Relaxed structures from a DFT study of self-trapped holes (a peroxide at charge +2) in amorphous In-Zn oxide (In:Zn = 1:2)

They can include metastable forms and reference structures, such as a clean host or a free molecule. Learned potentials proposed many of the starting structures, and made any amorphous part.

A periodic cell (In24O84Zn48, charge +1, net moment 1 μB), relaxed in HSE06:
156
Lattice="12.5277 0 0 0 12.5277 0 0 0 12.5277" pbc="T T T"
O 1.741 4.08 0.02
Zn 0.047 5.405 0.011
Zn 10.356 2.367 0.073
O 10.537 11.752 0.162
In 5.167 0.896 0.28
O 9.116 6.381 0.375
Zn 4.447 7.875 0.398
O 6.516 8.393 0.5
O 5.369 3.075 0.568
O 7.299 1.075 0.794
O 1.218 6.956 0.763
O 10.934 8.962 0.794
O 9.014 3.568 0.872
O 1.238 12.232 0.864
In 3.112 2.97 1.256
O 7.889 10.818 1.276
Zn 11.965 12.41 1.369
In 0.338 8.853 1.627
O 11.2 1.651 1.693
Zn 5.149 5.605 1.696
Zn 10.041 10.448 1.746
In 7.128 3.142 1.797
O 11.718 4.988 1.798
Zn 9.699 5.186 1.83
Zn 12.41 3.184 2.003
O 3.985 1.185 2.11
O 6.952 5.219 2.064
O 4.132 7.333 2.212
Zn 7.485 8.968 2.208
Zn 2.226 0.334 2.302
O 3.573 4.652 2.399
In 2.268 6.336 2.433
O 1.5 2.312 2.53
O 12.015 10.691 2.535
In 7.813 0.103 2.553
O 1.785 8.422 3.145
O 9.181 9.298 3.107
O 9.672 12.218 3.243
O 8.394 2.225 3.422
O 6.072 12.432 3.426
O 9.584 5.902 3.641
Zn 7.494 6.164 3.606
O 12.057 7.645 3.628
In 10.404 1.685 3.703
O 5.831 3.17 3.7
O 6.723 7.973 3.714
Zn 10.13 7.829 3.82
In 11.899 5.411 3.919
Zn 4.722 7.975 3.91
O 11.8 3.242 4.034
In 4.754 1.381 4.085
Zn 4.243 4.313 4.207
O 1.456 5.538 4.17
O 1.786 12.455 4.167
Zn 9.345 10.728 4.439
In 12.43 11.307 4.423
O 4.404 9.729 4.519
In 1.039 2.012 4.601
Zn 5.783 11.03 4.655
Zn 0.872 8.282 4.912
O 11.74 0.666 5.043
O 3.272 2.704 5.004
In 7.489 3.246 5.066
O 4.301 6.155 5.071
In 2.935 10.946 5.322
O 7.211 5.432 5.42
Zn 7.507 8.675 5.368
O 7.595 10.667 5.351
O 1.082 10.082 5.545
O 4.436 12.385 5.518
O 9.273 7.851 5.632
Zn 2.453 5.791 5.84
O 10.718 10.577 5.773
O 11.353 5.573 5.963
In 9.226 5.746 6.123
O 9.255 3.581 6.194
O 6.453 1.992 6.287
O 1.481 7.359 6.512
O 0.755 2.737 6.55
In 5.61 6.46 6.672
Zn 11.119 12.271 6.772
Zn 11.708 3.846 6.877
O 6.367 8.402 6.947
Zn 10.174 9.03 6.874
Zn 5.243 0.631 7.062
In 2.818 2.679 7.072
Zn 12.359 6.72 7.22
In 8.09 11.449 7.214
O 9.413 0.402 7.345
O 3.367 10.15 7.305
O 2.79 4.743 7.471
O 2.212 0.692 7.623
Zn 9.249 2.294 7.703
Zn 2.527 8.343 7.837
Zn 5.234 9.867 7.826
Zn 6.165 3.115 7.86
O 6.193 11.701 7.903
O 5.974 5.026 8.102
O 8.79 6.417 8.093
O 11.377 8.179 8.135
O 8.75 9.717 8.141
O 12.481 11.777 8.098
O 4.515 2.079 8.182
O 11.165 2.522 8.338
O 4.143 7.287 8.252
Zn 7.684 8.028 8.45
In 0.43 1.394 8.511
O 12.1 5.235 8.547
In 2.077 11.309 8.471
O 7.821 2.915 8.909
Zn 4.11 5.385 8.888
Zn 12.103 9.902 8.856
Zn 1.425 4.859 9.002
Zn 7.817 4.971 9.153
O 1.422 9.298 9.217
O 1.714 2.904 9.477
In 10.551 6.713 9.482
Zn 11.156 3.754 9.817
O 5.159 10.139 9.84
Zn 4.745 8.124 9.949
Zn 6.061 11.861 9.863
O 6.596 7.728 9.997
In 3.755 2.027 10.095
O 9.684 4.916 10.096
Zn 9.126 9.93 10.077
O 2.172 6.225 10.165
O 10.909 10.714 10.175
O 2.846 12.028 10.244
O 4.18 4.079 10.338
Zn 7.672 1.803 10.437
Zn 10.956 0.095 10.731
O 0.157 0.954 10.656
O 5.852 1.098 10.672
O 9.294 8.066 10.678
O 7.802 11.205 10.857
O 7.23 5.074 11.08
O 11.968 6.837 11.147
In 1.41 7.954 11.084
O 9.414 1.313 11.164
Zn 3.665 10.542 11.166
Zn 0.88 2.773 11.313
O 3.515 8.604 11.434
Zn 5.587 4.363 11.635
Zn 3.001 5.229 11.587
Zn 1.72 0.114 11.663
O 11.669 3.6 11.69
In 7.547 7.092 11.665
Zn 8.992 4.643 11.829
Zn 11.614 10.204 11.896
O 3.16 1.618 12.024
Zn 10.496 7.52 12.238
O 0.857 9.593 12.221
In 6.548 10.293 12.235
Zn 8.663 12.349 12.297
O 4.629 5.979 12.364
O 4.869 11.374 12.522
